Relaxed structures from a DFT study of one Rh atom on free-standing monolayer 1H-MoSe2 with two neighbouring empty Se columns

They can include metastable forms and reference structures, such as a clean host or a free molecule. Learned potentials proposed many of the starting structures, and made any amorphous part.

A slab (Mo27RhSe50, net moment 1 μB), relaxed in r2SCAN+rVV10:
78
Lattice="14.8664 8.5831 0 -14.8664 8.5831 0 0 0 17" pbc="T T F"
Se 0.845 0.554 6.513
Se 4.167 4.338 6.511
Se -2.423 4.384 6.529
Se -9.079 10.031 6.505
Se -0.709 12.923 6.537
Se -2.223 15.791 6.53
Se 0.823 4.121 6.598
Se -5.763 4.329 6.582
Se 7.487 4.331 6.575
Se 2.526 7.121 6.587
Se -7.497 7.209 6.604
Se -4.127 7.197 6.568
Se -0.777 7.168 6.567
Se 5.865 7.204 6.572
Se 9.231 7.217 6.587
Se -10.962 7.258 6.567
Se -2.42 10.038 6.56
Se 0.89 10.014 6.567
Se 4.18 10.04 6.571
Se -5.748 10.052 6.563
Se 7.522 10.072 6.582
Se 10.948 10.073 6.584
Se -4.034 12.915 6.564
Se 2.472 12.943 6.553
Se 5.763 12.931 6.59
Mo 0.137 2.299 8.2
Mo 4.336 2.518 8.215
Mo -2.309 2.584 8.217
Mo 2.539 5.182 8.222
Mo -7.441 5.28 8.234
Mo -4.125 5.304 8.23
Mo -0.787 5.264 8.23
Mo 5.819 5.292 8.219
Mo -12.746 7.728 8.24
Mo -2.441 8.131 8.222
Mo 0.872 8.11 8.224
Mo 4.187 8.127 8.227
Mo 10.959 8.148 8.219
Mo -9.206 8.203 8.227
Mo -5.78 8.158 8.224
Mo 7.536 8.159 8.224
Mo -7.416 10.976 8.216
Mo -4.07 11 8.215
Mo -0.755 10.986 8.216
Mo 2.519 10.993 8.226
Mo 5.823 11.004 8.233
Mo 9.187 11.009 8.241
Mo -5.687 13.867 8.214
Mo -2.333 13.864 8.209
Mo 0.865 13.928 8.215
Mo 4.073 13.904 8.236
Mo -0.404 16.275 8.202
Se 9.235 7.209 9.849
Se 0.811 4.11 9.882
Se -5.764 4.335 9.881
Se 4.169 4.334 9.926
Se 7.493 4.331 9.857
Se 2.522 7.122 9.862
Se -7.495 7.218 9.852
Se -4.125 7.21 9.88
Se -0.777 7.179 9.881
Se 5.866 7.197 9.874
Se -10.944 7.265 9.91
Se -9.078 10.042 9.932
Se -2.421 10.044 9.874
Se 0.882 10.018 9.877
Se 4.174 10.037 9.887
Se 10.982 10.05 9.881
Se -5.747 10.061 9.873
Se 7.518 10.059 9.883
Se -4.03 12.917 9.861
Se -0.714 12.928 9.888
Se 2.459 12.945 9.897
Se 5.762 12.93 9.879
Se -2.223 15.784 9.881
Se 0.725 0.524 9.997
Se -2.42 4.396 9.961
Rh -1.05 2.247 10.495

A slab (Mo27RhSe50, net moment 3 μB), relaxed in r2SCAN+rVV10:
78
Lattice="14.8664 8.5831 0 -14.8664 8.5831 0 0 0 17" pbc="T T F"
Se -9.08 10.023 6.739
Se 0.819 0.57 6.833
Se 0.767 4.132 6.818
Se -5.753 4.316 6.833
Se 4.137 4.315 6.756
Se 7.486 4.337 6.822
Se -2.427 4.418 6.753
Se 2.516 7.1 6.835
Se -10.948 7.23 6.795
Se -7.499 7.199 6.827
Se -4.132 7.217 6.798
Se -0.784 7.177 6.82
Se 5.871 7.193 6.822
Se -2.424 10.042 6.797
Se 0.892 10.003 6.808
Se 4.187 10.017 6.813
Se -5.756 10.058 6.793
Se 7.533 10.054 6.84
Se -4.033 12.918 6.817
Se -0.694 12.9 6.797
Se 2.491 12.915 6.79
Se 5.779 12.905 6.824
Se -2.221 15.768 6.83
Se 9.258 7.231 6.865
Se 10.97 10.085 6.921
Mo -7.424 10.973 8.449
Mo -10.561 11.065 8.443
Mo 0.178 2.443 8.546
Mo 2.494 5.15 8.469
Mo -7.436 5.276 8.467
Mo -4.115 5.334 8.469
Mo -0.809 5.284 8.499
Mo 5.798 5.277 8.459
Mo -12.755 7.662 8.468
Mo -2.456 8.147 8.462
Mo 0.872 8.111 8.469
Mo 4.188 8.108 8.47
Mo 7.538 8.144 8.491
Mo -9.197 8.193 8.455
Mo -5.793 8.162 8.451
Mo -4.08 10.993 8.454
Mo -0.754 10.965 8.466
Mo 2.528 10.969 8.468
Mo 5.827 10.985 8.479
Mo 9.177 11.008 8.5
Mo -2.324 13.827 8.471
Mo -5.69 13.869 8.474
Mo 0.901 13.871 8.478
Mo 4.094 13.873 8.47
Mo -0.382 16.219 8.476
Mo -2.352 2.734 8.558
Mo 10.933 8.123 8.562
Rh 13.376 9.384 9.892
Se 7.473 4.316 10.098
Se -5.764 4.351 10.124
Se 2.518 7.103 10.101
Se -10.928 7.233 10.129
Se -7.496 7.214 10.084
Se -4.145 7.238 10.119
Se -0.789 7.212 10.133
Se 5.85 7.173 10.124
Se -2.433 10.044 10.12
Se 0.891 10.005 10.125
Se 4.177 10.014 10.131
Se -5.764 10.056 10.107
Se 7.509 10.052 10.143
Se -4.042 12.888 10.11
Se -0.697 12.878 10.149
Se 2.494 12.908 10.148
Se 5.778 12.916 10.118
Se 0.997 0.625 10.236
Se 0.805 4.186 10.174
Se 4.144 4.293 10.153
Se -2.472 4.492 10.232
Se 9.197 7.182 10.15
Se -9.089 10.027 10.158
Se 10.933 10.086 10.229
Se -2.284 15.636 10.262

A slab (Mo27RhSe50, net moment 3 μB), relaxed in r2SCAN+rVV10:
78
Lattice="14.8664 8.5831 0 -14.8664 8.5831 0 0 0 17" pbc="T T F"
Se 0.806 0.505 6.729
Se 4.167 4.383 6.739
Se -5.747 4.338 6.823
Se -2.399 4.349 6.769
Se 2.513 7.142 6.824
Se -10.895 7.188 6.788
Se -4.135 7.206 6.831
Se -0.791 7.162 6.814
Se 5.881 7.217 6.807
Se 9.254 7.213 6.831
Se -2.447 10.04 6.825
Se 0.859 10.009 6.81
Se 4.177 10.031 6.794
Se 7.542 10.061 6.799
Se 10.976 10.07 6.827
Se -7.362 12.91 6.838
Se -4.03 12.915 6.838
Se -0.735 12.921 6.792
Se 2.442 12.906 6.787
Se 5.788 12.905 6.813
Se -2.207 15.791 6.809
Se 0.862 4.108 6.853
Se -7.501 7.226 6.867
Se -9.188 10.068 6.907
Se -5.787 10.066 6.853
Mo -12.723 7.681 8.416
Mo 0.121 2.294 8.462
Mo -2.215 2.558 8.464
Mo 2.573 5.228 8.485
Mo -7.433 5.282 8.479
Mo -4.104 5.296 8.474
Mo -0.77 5.255 8.471
Mo 5.844 5.317 8.461
Mo -2.448 8.132 8.48
Mo 0.858 8.113 8.467
Mo 4.188 8.134 8.457
Mo -5.797 8.155 8.502
Mo 7.555 8.165 8.458
Mo 10.964 8.156 8.469
Mo -7.446 11.013 8.503
Mo -4.087 11.002 8.492
Mo -0.774 10.984 8.474
Mo 2.51 10.969 8.46
Mo 5.839 10.981 8.452
Mo 9.196 11.006 8.462
Mo 4.074 13.831 8.451
Mo -5.681 13.88 8.478
Mo -2.331 13.87 8.484
Mo 0.849 13.888 8.471
Mo -0.365 16.275 8.47
Mo 4.164 2.662 8.55
Mo -9.179 8.116 8.555
Rh -11.65 9.485 9.78
Se 0.85 4.116 10.086
Se -5.743 4.32 10.118
Se 7.496 4.365 10.124
Se -4.114 7.191 10.14
Se -0.781 7.158 10.129
Se 2.52 7.165 10.116
Se 5.883 7.229 10.11
Se 9.246 7.231 10.103
Se -2.431 10.038 10.14
Se 0.87 10.01 10.122
Se 4.183 10.032 10.114
Se 7.535 10.061 10.114
Se 10.972 10.073 10.104
Se -4.03 12.927 10.132
Se 2.453 12.891 10.135
Se 5.776 12.884 10.103
Se -2.212 15.806 10.143
Se -2.396 4.341 10.167
Se 4.201 4.453 10.209
Se -10.888 7.078 10.195
Se -7.459 7.176 10.158
Se -9.168 10.065 10.243
Se -5.773 10.067 10.15
Se -0.722 12.917 10.157
Se 0.742 0.611 10.271

A slab (Mo27RhSe50, net moment 3 μB), relaxed in r2SCAN+rVV10:
78
Lattice="14.8664 8.5831 0 -14.8664 8.5831 0 0 0 17" pbc="T T F"
Se 0.751 0.547 6.754
Se -2.456 4.399 6.786
Se 4.204 4.378 6.762
Se -10.916 7.213 6.82
Se -4.128 7.224 6.838
Se -0.785 7.168 6.839
Se 5.885 7.213 6.844
Se -2.415 10.042 6.839
Se 0.885 9.998 6.846
Se 4.183 10.015 6.841
Se -9.059 10.063 6.809
Se -5.73 10.071 6.841
Se 7.522 10.065 6.842
Se 10.923 10.072 6.843
Se -0.718 12.912 6.816
Se 2.473 12.901 6.824
Se 5.775 12.908 6.85
Se -2.215 15.801 6.828
Se 0.779 4.083 6.878
Se -5.764 4.345 6.852
Se 7.533 4.358 6.851
Se 2.519 7.096 6.869
Se -7.488 7.217 6.869
Se 9.25 7.229 6.867
Se -4.012 12.926 6.85
Rh 2.45 1.519 8.5
Mo -0.071 2.324 8.5
Mo -2.367 2.623 8.5
Mo 4.355 2.623 8.5
Mo 2.56 5.145 8.5
Mo -7.445 5.286 8.5
Mo -4.132 5.336 8.5
Mo -0.811 5.27 8.5
Mo 5.874 5.314 8.5
Mo -12.715 7.609 8.5
Mo -2.444 8.139 8.5
Mo 0.866 8.094 8.5
Mo 4.194 8.11 8.5
Mo -9.179 8.187 8.5
Mo -5.78 8.171 8.5
Mo 7.548 8.168 8.5
Mo 10.962 8.17 8.5
Mo -7.368 11.022 8.5
Mo -4.054 11.007 8.5
Mo -0.755 10.977 8.5
Mo 2.527 10.964 8.5
Mo 5.83 10.988 8.5
Mo 9.172 11.012 8.5
Mo -5.661 13.885 8.5
Mo -2.322 13.872 8.5
Mo 0.872 13.857 8.5
Mo 4.089 13.856 8.5
Mo -0.387 16.265 8.5
Se 0.779 4.082 10.122
Se -5.764 4.345 10.148
Se 7.533 4.358 10.149
Se 2.519 7.096 10.132
Se -7.488 7.217 10.131
Se 9.25 7.229 10.133
Se 0.751 0.547 10.246
Se -2.456 4.399 10.214
Se 4.204 4.378 10.239
Se -10.916 7.213 10.18
Se -4.128 7.224 10.162
Se -0.785 7.168 10.161
Se 5.885 7.213 10.156
Se -2.415 10.042 10.162
Se 0.885 9.998 10.154
Se 4.183 10.015 10.159
Se -9.059 10.063 10.191
Se -5.73 10.071 10.159
Se 7.522 10.065 10.158
Se 10.923 10.072 10.158
Se -4.012 12.926 10.15
Se -0.718 12.912 10.184
Se 2.473 12.901 10.176
Se 5.775 12.908 10.15
Se -2.215 15.801 10.173

A slab (Mo27RhSe50, net moment 3 μB), relaxed in r2SCAN+rVV10:
78
Lattice="14.8664 8.5831 0 -14.8664 8.5831 0 0 0 17" pbc="T T F"
Se -2.455 4.223 6.83
Se 0.731 4.185 6.81
Se -5.772 4.296 6.834
Se -10.793 7.091 6.776
Se 2.46 7.095 6.847
Se -7.448 7.167 6.837
Se -4.126 7.165 6.845
Se -0.841 7.15 6.848
Se 4.135 9.984 6.843
Se 7.474 9.995 6.838
Se 10.868 10.052 6.842
Se 5.796 12.848 6.836
Se 2.487 12.906 6.819
Se 4.058 4.178 6.87
Se 5.793 7.11 6.857
Se 9.187 7.189 6.867
Se 12.714 7.394 6.853
Se -12.762 9.796 6.881
Se -9.199 10.009 6.862
Se 0.821 10.023 6.854
Se -5.782 10.057 6.865
Se -2.462 10.069 6.86
Se -7.418 12.88 6.867
Se -4.01 12.98 6.902
Se -0.71 13.013 6.888
Mo -2.319 2.34 8.501
Mo 0.443 2.325 8.48
Mo -7.43 5.245 8.488
Mo -4.124 5.237 8.493
Mo -0.855 5.209 8.492
Mo 2.413 5.161 8.494
Mo 5.751 5.192 8.507
Mo 9.137 5.284 8.517
Mo -12.494 7.817 8.466
Mo -9.144 8.087 8.477
Mo -5.787 8.122 8.498
Mo -2.478 8.133 8.504
Mo 0.821 8.091 8.498
Mo 4.125 8.067 8.497
Mo 7.476 8.096 8.501
Mo 10.883 8.183 8.507
Mo 14.037 8.645 8.524
Mo -10.933 10.84 8.499
Mo 5.805 10.939 8.492
Mo -7.48 10.965 8.507
Mo -4.1 11.026 8.519
Mo -0.801 11.021 8.518
Mo 2.489 10.969 8.493
Mo 9.127 10.977 8.494
Mo 4.135 13.805 8.489
Mo 0.956 13.924 8.54
Mo -2.325 13.989 8.552
Se 4.045 4.176 10.134
Se -5.777 4.3 10.148
Se -10.806 7.131 10.146
Se -0.836 7.14 10.148
Se 2.461 7.092 10.145
Se 5.79 7.117 10.146
Se -7.463 7.165 10.137
Se 9.177 7.202 10.148
Se -9.204 9.986 10.129
Se 0.836 10.011 10.15
Se 4.139 9.986 10.145
Se 5.799 12.853 10.145
Rh 0.523 15.909 10.13
Se -2.456 4.226 10.159
Se 0.735 4.167 10.153
Se 7.438 4.293 10.155
Se -4.132 7.157 10.151
Se 12.646 7.421 10.224
Se -12.959 9.682 10.173
Se -5.792 10.041 10.151
Se 7.472 10.003 10.151
Se -2.46 10.054 10.168
Se 10.851 10.068 10.157
Se 2.501 12.886 10.175
Se -4.039 12.966 10.162
Se -0.717 12.984 10.192

A slab (Mo27RhSe50, net moment 1 μB), relaxed in r2SCAN+rVV10:
78
Lattice="14.8664 8.5831 0 -14.8664 8.5831 0 0 0 17" pbc="T T F"
Se -9.078 10.026 6.739
Se 0.822 0.572 6.833
Se 0.771 4.133 6.817
Se -5.75 4.319 6.83
Se 4.14 4.317 6.757
Se 7.489 4.339 6.822
Se -2.423 4.42 6.751
Se 2.52 7.101 6.835
Se -10.945 7.232 6.795
Se -7.496 7.202 6.826
Se -4.128 7.22 6.796
Se -0.78 7.178 6.819
Se 5.874 7.194 6.822
Se -2.421 10.044 6.796
Se 0.895 10.004 6.807
Se 4.19 10.017 6.812
Se -5.753 10.06 6.793
Se 7.536 10.056 6.838
Se -4.03 12.92 6.817
Se -0.691 12.902 6.796
Se 2.495 12.916 6.788
Se 5.783 12.907 6.822
Se -2.217 15.77 6.829
Se 9.261 7.233 6.865
Se 10.972 10.087 6.919
Mo -5.79 8.164 8.45
Mo -7.421 10.975 8.449
Mo -10.557 11.068 8.445
Mo 0.18 2.445 8.545
Mo 2.498 5.151 8.47
Mo -7.433 5.278 8.465
Mo -4.112 5.336 8.467
Mo -0.805 5.285 8.498
Mo 5.801 5.279 8.46
Mo -12.753 7.662 8.467
Mo -2.453 8.149 8.461
Mo 0.875 8.112 8.468
Mo 4.191 8.109 8.469
Mo 7.542 8.145 8.49
Mo -9.194 8.195 8.455
Mo -4.076 10.995 8.454
Mo -0.75 10.966 8.465
Mo 2.531 10.97 8.466
Mo 5.83 10.986 8.477
Mo 9.18 11.01 8.498
Mo -2.32 13.829 8.47
Mo -5.686 13.871 8.474
Mo 0.904 13.873 8.477
Mo 4.098 13.874 8.468
Mo -0.38 16.221 8.476
Mo -2.35 2.736 8.556
Mo 10.938 8.125 8.56
Rh 13.378 9.387 9.891
Se 7.477 4.318 10.098
Se -5.761 4.353 10.121
Se 2.521 7.104 10.1
Se -10.925 7.234 10.128
Se -7.493 7.216 10.083
Se -4.142 7.24 10.118
Se -0.786 7.213 10.132
Se 5.854 7.175 10.124
Se 9.202 7.184 10.149
Se -2.429 10.046 10.119
Se 0.894 10.007 10.124
Se 4.181 10.016 10.13
Se -5.76 10.058 10.107
Se 7.512 10.054 10.142
Se -4.038 12.89 10.11
Se -0.693 12.88 10.148
Se 2.497 12.909 10.146
Se 5.782 12.918 10.116
Se 1 0.626 10.234
Se 0.808 4.187 10.174
Se 4.147 4.295 10.154
Se -2.469 4.494 10.23
Se -9.085 10.028 10.159
Se 10.936 10.089 10.227
Se -2.28 15.638 10.261
